Relaxed surfaces of BaTi6O12 (I4/m)

Miller indices refer to the conventional cell with roughly a = 10.2 Å, c = 8.9 Å. A slab's termination, or an adsorbate's site, needn't be the most stable one. Unless it was free, the lattice is the bulk crystal's, which may come from another functional.

A (100) slab (6 Ba, 72 O and 36 Ti atoms, net moment 12 μB), relaxed in r2SCAN+U:
114
Lattice="8.9089 0 0 0 10.1722 0 0 0 31.0584" pbc="T T F"
O 1.48 6.823 8.239
O 4.465 6.861 8.23
O 7.425 7.072 8.26
Ba 7.404 10.108 8.501
O 8.782 2.195 9.271
O 3.012 4.695 9.315
O 5.952 4.711 9.281
O 8.85 4.728 9.257
Ti 0.009 6.686 9.328
Ti 2.983 6.714 9.293
Ti 5.936 6.708 9.321
Ti 1.493 3.423 9.407
O 3.114 2.164 9.476
O 5.972 2.197 9.474
Ti 4.449 3.472 9.687
Ti 7.434 3.528 9.681
O 0.054 8.597 9.915
O 5.879 8.602 9.922
O 2.975 8.541 9.975
O 1.463 6.625 10.831
O 4.477 6.612 10.836
O 7.4 6.628 10.836
O 7.441 0.365 11.137
Ti 1.466 8.518 11.226
Ti 4.47 8.516 11.242
O 1.539 0.367 11.28
O 4.413 0.36 11.314
O 1.481 2.991 11.324
Ti 2.937 1.534 11.403
Ti 8.861 1.689 11.423
Ti 7.431 8.501 11.358
Ti 5.938 1.661 11.532
O 4.458 3.243 11.463
O 7.428 3.242 11.468
O 2.955 8.343 12.551
O 5.863 8.346 12.597
O 0.093 8.48 12.61
Ba 2.366 5.074 12.972
Ba 6.31 5.242 13.104
O 3.017 1.787 13.31
O 8.834 1.633 13.38
O 5.961 1.69 13.418
O 4.381 7.046 14.543
Ti 3.015 8.443 14.473
Ti 5.905 8.515 14.519
Ti 8.904 8.493 14.511
Ti 1.493 1.5 14.63
O 1.47 7.138 14.592
O 7.499 7.137 14.582
O 4.359 9.804 14.605
Ti 4.398 1.546 14.678
Ti 7.496 1.546 14.684
O 1.517 9.732 14.672
O 7.466 9.78 14.754
O 1.431 3.483 15.018
O 4.492 3.536 14.979
O 7.448 3.505 15.063
O 3.023 1.603 16.04
O 5.915 1.581 15.995
O 8.871 1.55 16.079
O 5.898 5.479 16.304
Ti 0.056 3.541 16.38
Ti 5.868 3.54 16.374
Ti 2.962 3.586 16.428
O 2.938 5.526 16.386
O 0.096 5.454 16.454
Ti 7.459 6.744 16.539
Ti 4.46 6.766 16.548
O 2.985 8.121 16.467
O 5.864 8.122 16.477
O 0.074 8.212 16.515
Ti 1.44 6.816 16.585
O 7.402 3.396 17.64
O 1.437 3.299 17.749
O 4.529 3.453 17.678
Ba 7.053 10.016 17.955
Ba 2.088 0.012 18.087
O 4.361 6.778 18.449
O 1.5 6.915 18.507
O 7.5 6.912 18.461
Ti 7.426 3.425 19.526
O 5.935 1.844 19.591
O 8.905 1.843 19.596
Ti 4.502 3.397 19.636
O 2.973 2.095 19.734
Ti 1.517 3.552 19.655
O 0.042 4.726 19.744
Ti 5.933 6.758 19.7
O 2.916 4.719 19.779
Ti 2.988 6.741 19.832
Ti 8.893 6.743 19.816
O 5.922 4.721 19.922
O 2.991 8.634 20.227
O 5.963 8.631 20.222
O 8.886 8.646 20.222
O 1.479 6.717 21.083
O 4.401 6.661 21.143
O 7.484 6.656 21.137
Ti 0.006 1.614 21.371
Ti 5.929 1.558 21.378
O 1.341 2.923 21.583
O 7.391 2.889 21.584
O 1.443 0.391 21.743
Ti 2.962 1.663 21.651
Ti 4.445 8.573 21.731
Ti 7.428 8.55 21.737
O 4.514 0.358 21.801
O 7.411 0.375 21.777
O 4.581 2.891 21.788
Ti 1.472 8.545 21.765
Ba 5.959 5.151 22.558
O 5.938 8.186 22.798
O 2.974 8.435 22.819
O 8.898 8.397 22.829

A (110) slab (4 Ba, 48 O and 24 Ti atoms, net moment 8 μB), relaxed in r2SCAN+U:
76
Lattice="8.4605 0 0 -3.7699 7.5741 0 0 0 30.1857" pbc="T T F"
O -0.528 3.825 8.248
O 6.369 1.288 8.264
O 1.017 6.364 8.257
Ba 0.561 1.4 8.408
Ti 5.078 0.374 9.2
Ti -0.283 5.4 9.159
Ti 6.439 2.994 9.361
O -0.668 7.403 9.716
O 4.603 2.248 9.789
O -2.182 4.981 9.757
O 1.924 2.341 10.447
O 3.532 4.793 10.542
O -3.43 7.336 10.457
O -0.862 2.287 10.67
O 0.592 4.803 10.667
O 2.227 7.433 10.708
Ti 3.591 2.955 11.214
Ti 5.21 5.549 11.189
Ti 2.146 0.423 11.26
Ti 2.14 5.642 11.665
Ti 7.524 0.56 11.803
Ti 0.624 3.171 11.755
O 5.165 3.801 12.207
O 3.613 1.339 12.276
O -1.756 6.232 12.251
O 0.692 1.339 12.54
O 2.223 3.765 12.613
O 3.859 6.42 12.585
O 6.418 1.383 13.087
O -0.547 3.804 13.114
O 1.031 6.271 13.134
Ti 4.636 0.636 13.733
Ti 6.094 3.176 13.747
Ti -0.73 5.727 13.767
O -2.334 4.927 14.645
O 4.555 2.52 14.684
O -0.818 7.416 14.684
Ba 1.33 2.104 15.11
Ba 3.361 5.47 15.076
O 5.509 0.158 15.502
O 7.025 2.647 15.54
O 0.136 5.054 15.502
Ti 5.421 1.847 16.419
Ti -1.403 4.398 16.438
Ti 0.055 6.938 16.453
O 3.66 1.303 17.051
O 5.238 3.77 17.072
O -1.728 6.191 17.099
O 0.832 1.154 17.6
O 2.467 3.809 17.572
O 3.999 6.235 17.645
O 6.447 1.343 17.934
O 1.077 6.235 17.909
O -0.474 3.774 17.979
Ti 4.066 4.403 18.43
Ti -2.833 7.014 18.383
Ti 2.551 1.932 18.521
Ti 2.544 7.151 18.926
Ti -0.52 2.025 18.997
Ti 1.099 4.619 18.972
O 2.463 0.141 19.478
O 4.099 2.771 19.519
O 5.552 5.287 19.516
O 1.158 2.781 19.644
O 8.12 0.238 19.729
O 2.766 5.233 19.739
O 6.873 2.593 20.428
O 0.088 5.326 20.397
O 5.359 0.171 20.469
Ti -1.749 4.58 20.825
Ti 4.974 2.174 21.027
Ti -0.388 7.2 20.986
Ba 4.13 6.174 21.778
O 3.673 1.21 21.929
O 5.218 3.749 21.938
O -1.678 6.286 21.921

A (213) slab (10 Ba, 120 O and 60 Ti atoms, net moment 20 μB), relaxed in r2SCAN+U:
190
Lattice="8.4605 0 0 -2.3453 21.9084 0 0 0 27.7954" pbc="T T F"
O 7.489 1.814 7.674
O 4.573 1.595 7.817
O 1.864 2.913 7.767
O 0.266 17.035 7.934
O 3.722 8.768 7.982
O 0.98 9.484 8.047
O 3.036 16.149 7.968
O 5.936 16.591 7.999
O 6.589 9.42 8.077
O 4.867 6.278 8.245
Ti 6.13 0.702 8.409
O 3.091 20.868 8.518
Ti 0.199 2.827 8.558
Ti 5.364 8.117 8.557
O 3.888 13.57 8.587
Ti 4.614 15.344 8.563
Ti 3.491 2.746 8.687
O 7.764 4.464 8.748
Ba 1.086 6.615 8.811
Ti 2.603 9.889 8.933
Ti 1.869 17.261 8.863
Ti -1.251 17.438 8.943
O 7.062 7.015 9.103
Ti -0.487 10.123 9.066
O 6.258 14.162 9.111
O 5.426 21.507 9.084
Ti 6.094 5.292 9.178
Ba 0.662 13.853 9.376
O 4.898 3.809 9.459
Ti 5.169 12.582 9.521
Ti 4.461 19.889 9.464
O 4.081 10.986 9.628
O 3.223 18.396 9.648
O 6.96 11.658 9.736
O 6.116 18.879 9.662
O 1.22 11.148 9.922
O 0.466 18.457 9.994
O 2.165 4.233 10.055
O 6.052 1.214 10.167
O 3.237 1.744 10.224
O 0.448 2.05 10.244
O 4.548 15.831 10.336
O 5.187 8.329 10.403
O 2.493 8.847 10.434
O 1.737 16.194 10.371
O -1.02 16.336 10.45
O -0.304 9.104 10.56
Ba 1.263 20.971 10.677
Ti 7.847 0.367 10.865
Ti 6.207 14.916 11.038
O 6.082 5.66 11.061
Ti 6.984 7.523 11.074
Ti 4.999 2.548 11.167
O 4.35 20.456 11.212
Ti 1.925 2.933 11.256
Ti 4.227 9.783 11.346
O 5.162 13.161 11.286
Ti 3.438 17.094 11.302
O 0.18 6.394 11.438
Ti 0.42 17.358 11.503
O -1.323 21.117 11.49
Ti 1.202 10.108 11.568
O -0.638 13.752 11.614
Ti 6.13 19.409 11.715
Ti 6.852 12.001 11.844
Ba 3.363 6.234 11.851
O 6.602 3.245 12.107
Ti 7.6 4.83 12.075
O 3.611 3.478 12.242
O 2.834 10.789 12.319
O 4.97 17.938 12.347
O 2.036 18.032 12.326
O 0.788 3.897 12.419
O 5.713 10.58 12.433
O -0.72 18.446 12.467
O 0.051 11.121 12.577
O 7.79 0.714 12.813
O 4.934 1.249 12.811
O 2.124 1.419 12.844
O 6.842 8.067 12.918
O 1.337 8.644 12.876
O 6.161 15.34 12.999
O 3.43 15.839 12.985
O 0.556 15.955 12.96
O 4.157 8.556 13.055
Ti -1.255 21.827 13.32
Ti 0.161 7.292 13.398
Ti -0.552 14.452 13.436
Ti 6.649 2.01 13.72
Ba 3.615 13.117 13.68
O 6.14 20.087 13.707
Ti 3.635 2.222 13.85
O 7.576 5.481 13.777
Ti 5.033 16.679 13.757
Ti 5.746 9.329 13.946
O 6.851 12.744 13.852
O 0.185 20.715 13.943
O 1.805 6.07 14.018
Ti 2.002 16.78 14.039
Ti 2.732 9.541 14.075
O 0.895 13.372 14.089
Ba 3.42 20.342 14.115
Ti 0.759 4.258 14.398
Ti -0.873 19.007 14.359
Ti -0.17 11.632 14.475
O 5.224 2.995 14.74
O 6.48 17.504 14.835
O 3.606 17.62 14.81
O 0.875 18.119 14.796
O 8.045 2.907 14.919
O 2.539 3.483 14.877
O 7.257 10.131 14.951
O 4.447 10.302 14.984
O 1.591 10.837 14.983
O 0.87 0.43 15.219
O -0.705 15.013 15.328
O 3.668 0.971 15.363
O 0.132 7.654 15.377
O 2.066 15.521 15.449
O 6.547 0.762 15.477
O 4.999 15.428 15.47
O 5.771 8.072 15.553
Ti 1.781 6.721 15.72
O 2.78 8.305 15.688
Ba 6.018 5.317 15.945
Ti 0.184 21.458 15.952
Ti 0.906 14.05 16.08
Ti 8.179 1.443 16.227
O -0.786 19.707 16.182
O -0.102 12.342 16.306
Ti 6.616 16.101 16.293
Ti 5.154 1.768 16.45
O 0.741 5.156 16.358
Ti 7.456 8.617 16.539
Ti 3.598 16.365 16.493
O 1.874 20.298 16.509
Ti 4.382 9.003 16.628
O 2.686 13.003 16.583
Ti 2.397 4.027 16.721
O 3.299 5.891 16.735
Ti 0.829 18.543 16.757
Ti 1.534 11.184 16.93
Ba 5.772 12.488 17.118
O 1.224 2.446 17.236
O -0.405 17.123 17.345
O 6.888 2.704 17.361
O 4.195 3.222 17.393
O 5.299 17.265 17.424
O 2.488 17.628 17.459
O 0.473 9.5 17.552
O 6.144 9.806 17.571
O 3.329 10.337 17.628
O 7.216 7.318 17.74
O 6.57 15.002 17.802
O 8.161 0.402 17.874
O 0.92 14.58 18.133
O 3.813 15.063 18.148
O 0.076 21.801 18.059
O 5.3 0.564 18.167
O 4.484 7.742 18.336
Ti 2.575 13.57 18.331
Ti 1.867 20.877 18.274
Ba -2.086 19.606 18.42
Ti 3.287 6.259 18.617
Ti 1.407 1.428 18.73
O 2.319 4.535 18.692
O 1.61 11.952 18.712
O 0.778 19.298 18.684
Ti 6.778 1.662 18.862
Ti -0.173 16.021 18.852
Ti 5.167 16.198 18.932
Ba -0.165 4.935 18.985
O 1.617 7.087 19.047
Ti 5.891 8.805 19.108
Ti 4.017 3.433 19.239
Ti 0.721 8.723 19.237
Ti 2.422 18.115 19.233
O 3.148 19.889 19.208
O 3.945 12.591 19.278
Ti 3.251 10.848 19.386
O 4.514 5.273 19.55
O -0.059 2.067 19.748
O 2.792 2.13 19.718
O 5.659 2.782 19.813
O 1.1 16.868 19.796
O 4 17.31 19.827
O -1.69 16.424 19.862
O 7.517 8.638 20.028
O 4.808 9.956 19.978
O 1.892 9.736 20.122

A (123) slab (10 Ba, 120 O and 60 Ti atoms, net moment 20 μB), relaxed in r2SCAN+U with the first 70 atoms held:
190
Lattice="8.4605 0 0 2.3453 21.9084 0 0 0 28.2499" pbc="T T F"
Ti 8.608 9.576 11.916
Ti 7.833 2.261 11.982
Ti 9.45 16.896 12.012
O 0.86 6.15 12.134
O 1.645 13.453 12.139
O 6.532 5.566 12.22
O 4.439 13.062 12.221
O 5.177 20.259 12.219
O 2.419 20.673 12.155
O 3.655 5.665 12.286
O 7.24 12.882 12.261
O 8.025 20.186 12.265
Ba 3.645 1.018 12.463
O 7.649 8.053 12.807
O 6.799 0.792 12.89
O 0.908 1.421 12.89
O 8.473 15.367 12.874
O 2.582 15.996 12.873
O 1.732 8.735 12.956
Ba 5.736 15.77 13.3
O 4.942 3.725 13.543
O 2.141 3.905 13.502
O 5.726 11.123 13.477
O 2.849 11.222 13.543
O 6.55 18.437 13.544
O 3.702 18.51 13.498
O 7.736 3.334 13.624
O 8.521 10.638 13.629
O 9.307 18.023 13.609
Ti 0.773 7.212 13.848
Ti 10.008 14.526 13.781
Ti 10.737 21.8 13.751
Ti 6.574 4.815 14.03
Ti 7.416 12.135 14.126
Ti 4.31 12.392 14.124
Ti 8.148 19.457 14.086
Ti 3.578 5.069 14.164
Ti 5.152 19.712 14.22
Ti 2.493 17.315 14.402
Ti 0.99 2.727 14.499
Ti 1.718 10 14.468
O 2.419 6.504 14.641
O 3.205 13.889 14.621
O 3.99 21.192 14.625
O 5.177 6.089 14.706
O 8.877 13.305 14.707
O 9.586 20.621 14.747
O 6.784 20.801 14.707
O 8.025 6.017 14.752
O 6 13.404 14.773
Ba 5.991 8.757 14.95
O 9.994 15.792 15.294
O 8.473 1.198 15.36
O 2.582 1.827 15.36
O 9.145 8.531 15.377
O 3.254 9.16 15.376
O 4.077 16.474 15.443
Ba 5.736 1.601 15.787
O 3.702 4.341 15.985
O 6.55 4.268 16.031
O 7.288 11.465 16.029
O 4.486 11.645 15.989
O 8.071 18.862 15.964
O 5.195 18.961 16.03
O 0.846 3.854 16.095
O 1.621 11.074 16.111
O 2.406 18.377 16.116
Ti 2.276 7.631 16.238
Ti 1.548 0.357 16.268
Ti 3.119 14.951 16.334
O 7.751 15.091 7.949
O 6.705 7.795 7.954
O 6.342 0.467 8.07
O 2.695 10.771 8.227
Ba 0.552 0.589 8.384
O 1.828 3.037 8.447
O 3.436 17.731 8.448
O 8.388 10.284 8.511
O 9.051 17.736 8.526
O 4.666 2.689 8.554
O 7.604 2.876 8.588
O 5.515 10.208 8.618
O 5.242 13.036 8.684
O 6.197 17.136 8.678
Ti 6.957 13.79 8.885
Ti 4.227 11.449 8.987
Ti 7.825 20.966 9.032
Ti 6.146 6.457 9.058
Ti 6.996 9.227 9.142
Ti 3.357 3.842 9.206
Ti 1.221 11.352 9.22
Ti 7.871 16.502 9.217
Ti 5.039 18.399 9.228
Ti 6.127 1.929 9.274
Ti 8.882 4.079 9.288
Ti 2.017 18.62 9.266
O 4.71 5.278 9.5
O 7.725 5.585 9.52
O 8.411 12.835 9.543
O 6.403 19.759 9.468
O 9.516 20.283 9.588
O 2.012 5.233 9.681
O 2.739 12.679 9.84
O 3.646 19.851 9.802
Ba 3.526 15.134 9.985
O 8.563 8.263 10.33
O 6.711 14.89 10.32
O 5.259 0.383 10.396
O 5.953 7.732 10.374
O 9.35 15.589 10.352
O 7.837 0.978 10.525
Ba 2.892 7.799 10.672
O 4.316 10.929 10.839
O 6.995 10.362 10.935
O 1.51 10.672 10.927
O 3.351 3.306 10.959
O 0.503 3.44 11.009
O 7.77 17.508 11.033
O 4.93 17.863 11.002
O 2.2 18.036 10.994
O 6.185 2.927 11.067
Ti 7.649 6.857 11.228
Ti 8.437 14.092 11.236
Ti 9.229 21.404 11.381
Ti 6.67 18.948 11.503
Ti 5.061 4.436 11.553
Ti 1.944 4.679 11.696
Ti 5.923 11.607 11.733
Ti 2.844 12.051 11.71
Ti 3.631 19.353 11.659
Ti 8.883 12.476 16.54
Ti 5.803 12.92 16.517
Ti 8.096 5.174 16.591
Ti 9.782 19.847 16.554
Ti 5.057 5.579 16.747
Ti 6.665 20.091 16.697
Ti 2.498 3.123 16.869
Ti 3.289 10.435 17.014
Ti 4.078 17.67 17.022
O 6.796 6.664 17.248
O 3.957 7.019 17.216
O 2.763 21.087 17.241
O 5.541 21.6 17.183
O 1.066 6.49 17.256
O 1.756 13.854 17.323
O 4.731 14.165 17.315
O 8.375 21.221 17.291
O 7.41 13.598 17.411
Ba 8.834 16.727 17.578
O 1.544 1.641 17.725
O 4.122 2.235 17.854
O 2.377 8.938 17.898
O 5.015 9.637 17.93
O 3.164 16.264 17.92
O 5.773 16.795 17.876
Ba 8.2 9.393 18.265
O 8.081 4.676 18.448
O 8.988 11.848 18.41
O 9.714 19.294 18.569
O 2.211 4.244 18.662
O 3.315 11.692 18.707
O 4.001 18.942 18.73
O 7.017 19.249 18.75
O 5.324 4.768 18.782
Ti 3.254 0.689 18.976
Ti 1.249 5.907 18.984
Ti 6.687 6.128 19.022
Ti 3.856 8.025 19.033
Ti 2.045 13.175 19.03
Ti 2.845 20.448 18.962
Ti 8.37 20.685 19.044
Ti 4.73 15.3 19.108
Ti 3.902 3.561 19.217
Ti 5.58 18.07 19.192
Ti 7.5 13.078 19.262
Ti 4.77 10.737 19.365
O 5.529 7.391 19.571
O 6.484 11.491 19.566
O 6.212 14.319 19.632
O 2.676 6.791 19.724
O 3.339 14.243 19.739
O 4.122 21.651 19.662
O 7.06 21.838 19.696
O 8.29 6.796 19.802
O 9.898 21.49 19.803
Ba 0.368 2.03 19.866
O 9.031 13.756 20.023
O 3.039 2.152 20.18
O 3.976 9.436 20.301
O 5.021 16.732 20.296

A (123) slab (10 Ba, 120 O and 60 Ti atoms, net moment 16 μB), relaxed in r2SCAN+U:
190
Lattice="8.4605 0 0 2.3453 21.9084 0 0 0 28.2499" pbc="T T F"
O 3.917 16.415 7.942
O 2.405 1.734 8.058
O 7.987 1.179 8.155
O 7.436 12.116 8.182
Ba 5.483 1.714 8.41
O 0.988 4.094 8.544
O 3.857 4.145 8.501
O 6.53 4.187 8.526
O 1.859 11.575 8.51
O 4.679 11.586 8.455
O 7.996 19.083 8.495
O 9.906 14.379 8.592
O 5.157 19.003 8.613
O 2.233 18.348 8.744
Ti 0.998 0.68 8.851
Ti 2.327 7.383 8.943
Ti 8.984 12.76 8.926
Ti 3.174 15.085 8.85
Ti 2.434 3.176 9.196
Ti 8.031 4.996 9.25
Ti 5.956 12.689 9.182
Ti 5.132 5.262 9.292
O 4.042 6.871 9.335
Ti 3.928 17.814 9.254
Ti 9.618 19.747 9.287
Ti 6.543 19.971 9.343
Ti 3.308 10.775 9.367
O 4.658 14.132 9.478
O 0.867 6.539 9.62
O 2.328 9.073 9.63
O 2.67 20.912 9.584
O 6.706 6.434 9.658
Ba 8.175 16.6 9.732
O 5.564 21.592 9.667
O 7.414 14.036 9.814
O 8.253 21.162 9.85
O 4.804 9.637 10.289
O 2.93 16.149 10.308
O 1.344 1.667 10.405
O 5.543 16.877 10.399
O 3.936 2.261 10.464
Ba 7.497 8.966 10.583
O 9.031 12.24 10.752
O 6.19 12.015 10.891
O 2.394 4.253 11.026
O 8.031 4.539 11.025
O 5.122 4.733 11.023
O 3.216 11.696 10.957
O 9.512 19.171 11.042
O 6.761 19.318 11.029
Ti 3.912 8.128 11.118
O 3.879 18.718 11.127
Ti 3.016 0.727 11.22
Ti 4.669 15.346 11.212
Ti 1.278 5.718 11.545
Ti 2.829 20.287 11.536
Ti 7.493 13.407 11.625
Ti 6.613 5.92 11.72
Ti 8.24 20.699 11.725
Ti 2.031 12.942 11.838
Ti 3.89 3.489 12.013
O 5.598 7.509 12.004
Ti 4.823 10.85 11.956
Ti 5.536 18.115 12.02
O 4.594 0.045 12.11
O 2.78 6.92 12.198
O 3.428 14.145 12.168
O 9.118 14.316 12.192
O 6.288 14.679 12.239
O 9.816 21.567 12.225
O 8.338 6.961 12.259
O 4.195 21.537 12.278
Ba 8.276 2.268 12.584
O 2.937 2.09 12.845
O 5.533 2.706 12.837
O 3.877 9.419 12.778
O 6.483 10.011 12.916
O 4.608 16.63 12.877
O 7.117 17.285 12.855
Ba 1.867 17.187 13.204
O 7.593 12.486 13.361
O 1.252 5.103 13.532
O 1.957 12.349 13.541
O 5.446 19.3 13.513
O 8.36 19.861 13.521
O 3.894 4.66 13.602
O 6.891 5.198 13.566
O 4.836 11.983 13.648
O 2.722 19.728 13.553
Ti 4.668 1.209 13.801
Ti 5.49 8.492 13.798
Ti 2.809 6.21 13.937
Ti 6.131 15.864 13.88
Ti 3.725 13.429 14.04
Ti 8.289 6.387 14.145
Ti 4.358 20.759 14.105
Ti 8.922 13.716 14.21
Ti 9.838 20.935 14.313
Ti 5.633 4.028 14.449
Ti 6.516 11.282 14.369
Ti 7.157 18.654 14.452
O 6.408 0.577 14.648
O 7.811 15.163 14.602
O 3.411 0.039 14.684
O 0.589 0.134 14.717
O 4.287 7.284 14.729
O 1.464 7.417 14.697
O 7.201 7.845 14.737
O 2.23 14.796 14.709
O 5.054 14.66 14.889
Ba 2.319 9.959 15.046
O 6.164 17.135 15.333
O 4.769 2.531 15.413
O 7.365 3.147 15.405
O 5.53 9.86 15.395
O 8.039 10.515 15.373
O 8.77 17.726 15.472
Ba 2.026 2.969 15.666
O 2.831 5.579 16.025
O 8.452 5.609 15.972
O 6.359 12.467 16.011
O 4.309 20.185 15.991
O 5.708 5.192 16.14
O 3.529 12.829 16.057
O 9.219 13 16.082
O 9.867 20.225 16.052
Ti 6.411 1.748 16.237
Ti 7.111 9.03 16.229
O 7.049 19.637 16.246
Ti 7.824 16.295 16.294
Ti 2.156 14.203 16.412
Ti 4.407 6.446 16.525
Ti 6.034 21.225 16.53
Ti 5.154 13.738 16.625
Ti 1.357 6.859 16.714
Ti 2.908 21.427 16.705
Ti 7.286 4.51 17.03
Ti 7.978 11.799 17.038
O 8.768 8.427 17.123
Ti 8.735 19.018 17.132
O 5.18 0.504 17.226
O 2.271 0.698 17.225
O 7.908 0.984 17.224
O 5.886 7.828 17.221
O 3.135 7.975 17.208
O 9.431 15.449 17.293
O 6.457 15.13 17.359
O 3.616 14.905 17.498
Ba 5.15 18.179 17.667
O 6.365 2.976 17.786
O 0.497 3.57 17.845
O 7.104 10.269 17.851
O 1.257 10.996 17.942
O 7.843 17.509 17.961
O 4.394 5.983 18.4
O 5.233 13.11 18.436
Ba 4.472 10.546 18.518
O 7.083 5.553 18.583
O 10.319 18.072 18.62
O 3.319 20.606 18.63
O 5.941 20.712 18.592
O 1.517 6.233 18.666
O 7.989 13.013 18.772
Ti 6.104 7.174 18.907
Ti 9.339 16.371 18.883
O 8.605 20.275 18.915
Ti 2.271 0.241 19
Ti 3.029 7.398 18.963
Ti 8.719 9.332 18.996
Ti 7.515 21.883 18.958
Ti 7.868 2.061 19.054
Ti 6.691 14.457 19.068
Ti 3.663 14.385 19.324
Ti 10.32 19.762 19.307
Ti 0.844 4.557 19.399
Ti 9.473 12.061 19.4
O 1.954 8.797 19.506
O 7.49 8.142 19.637
O 3.772 1.05 19.724
O 0.853 1.143 19.706
O 6.444 1.092 19.749
O 2.741 12.766 19.658
O 2.327 15.57 19.74
Ba 4.819 3.523 19.84
O 4.651 8.062 19.755
O 7.968 15.559 19.795
O 2.315 4.058 20.095
O 5.211 15.029 20.068
O 7.896 3.503 20.191
O 8.73 10.731 20.307

A (112) slab (6 Ba, 72 O and 36 Ti atoms, net moment 12 μB), relaxed in r2SCAN+U with the first 46 atoms held:
114
Lattice="8.4605 0 0 0 14.3857 0 0 0 27.4898" pbc="T T F"
O 3.966 2.081 11.709
O 1.172 2.48 11.695
O 6.831 2.665 11.687
O 3.879 6.87 11.719
O 6.423 7.516 11.984
O 3.47 11.721 12.016
O 0.669 11.905 12.007
O 6.335 12.305 11.994
Ti 2.804 3.469 12.364
Ti 5.68 1.331 12.465
Ti 8.269 3.697 12.54
Ti 5.464 5.861 12.598
O 1.956 9.778 12.91
O 4.751 9.274 12.975
O 7.54 9.864 12.992
O 4.703 14.062 13.049
O 7.272 0.296 13.157
O 4.255 4.528 13.283
O 1.407 4.608 13.25
O 7.11 5.027 13.258
Ba 1.966 0 13.539
Ti 6.409 8.501 13.692
Ti 3.646 10.662 13.724
Ti 0.54 10.916 13.766
Ti 6.238 13.078 13.798
Ba 2.221 7.193 13.951
O 5.537 2.166 14.232
O 2.78 2.585 14.24
O 8.392 2.665 14.207
O 5.375 6.897 14.332
O 7.944 7.516 14.441
O 5.107 11.714 14.498
O 7.896 12.305 14.514
O 2.23 11.801 14.58
Ti 7.183 1.331 14.891
Ti 4.378 3.496 14.95
Ti 6.967 5.861 15.025
Ti 1.382 3.724 15.126
O 6.312 9.274 15.496
O 3.518 9.673 15.483
O 0.716 9.858 15.474
O 6.224 14.062 15.506
O 0.307 0.323 15.771
O 5.816 4.528 15.803
O 3.014 4.712 15.794
O 0.22 5.112 15.781
O 7.376 9.868 7.816
O 4.544 9.764 7.897
O 1.695 9.322 7.957
O 3.893 0.17 8.248
Ti 0.448 10.511 8.647
Ti 3.252 8.608 8.662
Ti 5.921 10.628 8.718
O 2.504 6.845 9.036
Ti 3.251 13.059 9.026
O 8.061 2.882 9.079
O 1.733 11.933 9.089
O 5.24 2.646 9.236
O 2.338 2.094 9.275
O 4.885 7.473 9.359
O 7.49 11.819 9.395
O 4.797 12.131 9.427
Ti 3.984 1.372 9.713
Ba 7.681 7.254 9.721
Ti 1.219 3.328 9.999
Ti 6.601 3.542 10.036
Ti 3.796 6.008 10.066
Ba 8.145 14.17 10.243
O 3.18 9.386 10.328
O 0.361 9.73 10.335
O 6.098 9.741 10.33
O 2.678 4.51 10.527
O 5.601 5.134 10.463
O 2.977 14.048 10.584
O 5.605 0.333 10.701
O 8.301 4.62 10.839
Ti 4.83 8.537 11.143
Ti 2.02 10.75 11.111
Ti 7.448 10.925 11.282
Ti 4.658 13.056 11.274
Ti 7.989 8.522 16.216
Ti 5.199 10.654 16.208
Ti 7.817 13.042 16.347
Ti 2.166 10.828 16.378
O 4.346 2.573 16.651
O 7.042 6.86 16.789
O 1.209 7.531 16.906
O 7.046 2.059 17.027
O 1.509 2.683 16.963
Ba 4.502 7.409 17.247
O 3.826 11.848 17.154
O 6.549 11.837 17.16
O 1.007 12.193 17.161
Ti 0.39 1.185 17.424
Ti 6.046 3.65 17.454
Ti 2.968 3.864 17.491
Ti 0.202 5.821 17.776
Ba 4.966 14.324 17.769
O 7.85 9.448 18.063
O 5.157 9.76 18.094
O 7.762 14.106 18.131
O 1.848 5.098 18.214
O 7.407 4.546 18.254
O 4.586 4.311 18.411
O 2.454 9.646 18.4
O 1.683 0.347 18.453
Ti 0.936 8.519 18.464
Ti 6.726 10.951 18.772
Ti 3.738 11.068 18.842
Ti 0.935 12.971 18.828
O 0.293 7.022 19.242
O 2.492 12.256 19.533
O 8.103 11.814 19.592
O 5.271 11.711 19.674

A (101) slab (4 Ba, 48 O and 24 Ti atoms, net moment 8 μB), relaxed in r2SCAN+U with the first 36 atoms held:
76
Lattice="8.4605 0 0 -2.3453 8.1289 0 0 0 29.571" pbc="T T F"
O 7.649 2.612 12.193
O -1.499 5.408 12.226
Ti 0.147 4.362 12.421
O 4.205 5.775 12.428
O 1.356 5.861 12.436
Ti 0.773 1.31 12.502
O 5.68 7.94 12.486
O 2.831 8.026 12.495
O 2.419 0.264 12.697
O 1.732 3.06 12.729
Ti 5.803 6.25 13.481
Ti 2.807 6.37 13.743
Ba 5.991 1.858 14.319
O 0.06 4.154 14.425
O 0.684 1.418 14.519
Ti 2.276 0.179 14.649
O 5.726 4.63 14.602
Ti 1.718 3.136 14.699
O 2.849 4.669 14.715
O -1.22 6.766 14.716
O 4.439 6.933 14.795
O 3.254 1.916 14.903
O 1.645 7.292 14.969
Ti -1.044 5.033 15.734
Ti 4.31 5.239 15.89
O 2.358 0.228 16.721
O 1.621 2.98 16.655
O 7.288 3.339 16.83
O 4.486 3.506 16.908
O 0.417 5.604 16.91
Ti 1.548 7.136 16.925
Ti 3.335 1.964 16.975
O 6 5.642 17.022
O 4.927 0.725 17.106
O 3.205 6.118 17.199
Ba 8.081 0.286 17.305
O 3.232 0.601 8.014
Ti 4.842 0.532 9.021
Ti 2.111 0.587 9.488
O 6.556 1.023 9.809
O 6.083 3.758 9.97
O 5.372 6.385 9.972
O 2.552 6.984 10.032
O -0.325 6.967 10.123
O 0.769 1.611 10.271
O 0.07 4.239 10.324
O 3.62 1.271 10.425
Ti 7.496 2.594 10.356
Ti -1.563 5.471 10.365
Ba 3.182 4.172 10.653
Ti 4.277 7.467 11.107
Ti 1.247 7.543 11.424
Ti 0.457 3.856 17.869
Ti 5.965 3.985 18.125
O 1.595 7.182 18.9
O 3.177 1.823 19.07
O 1.938 4.461 19.128
Ti 4.779 0.883 19.242
O 0.46 2.235 19.15
O 6.056 2.318 19.153
O -0.919 4.48 19.155
Ti 3.167 5.981 19.153
O 4.776 4.9 19.413
O 4.212 7.658 19.355
Ti 2.102 2.995 20.244
Ti 7.579 2.722 20.541
Ba 0.196 6.011 20.995
O 2.989 6.036 20.986
O 4.845 0.504 21.063
Ti 4.155 7.755 21.224
Ti 4.788 4.7 21.299
O 7.537 1.129 21.42
O 3.44 3.405 21.419
O 0.659 3.469 21.352
O 6.378 3.881 21.498
O 5.258 6.394 21.958
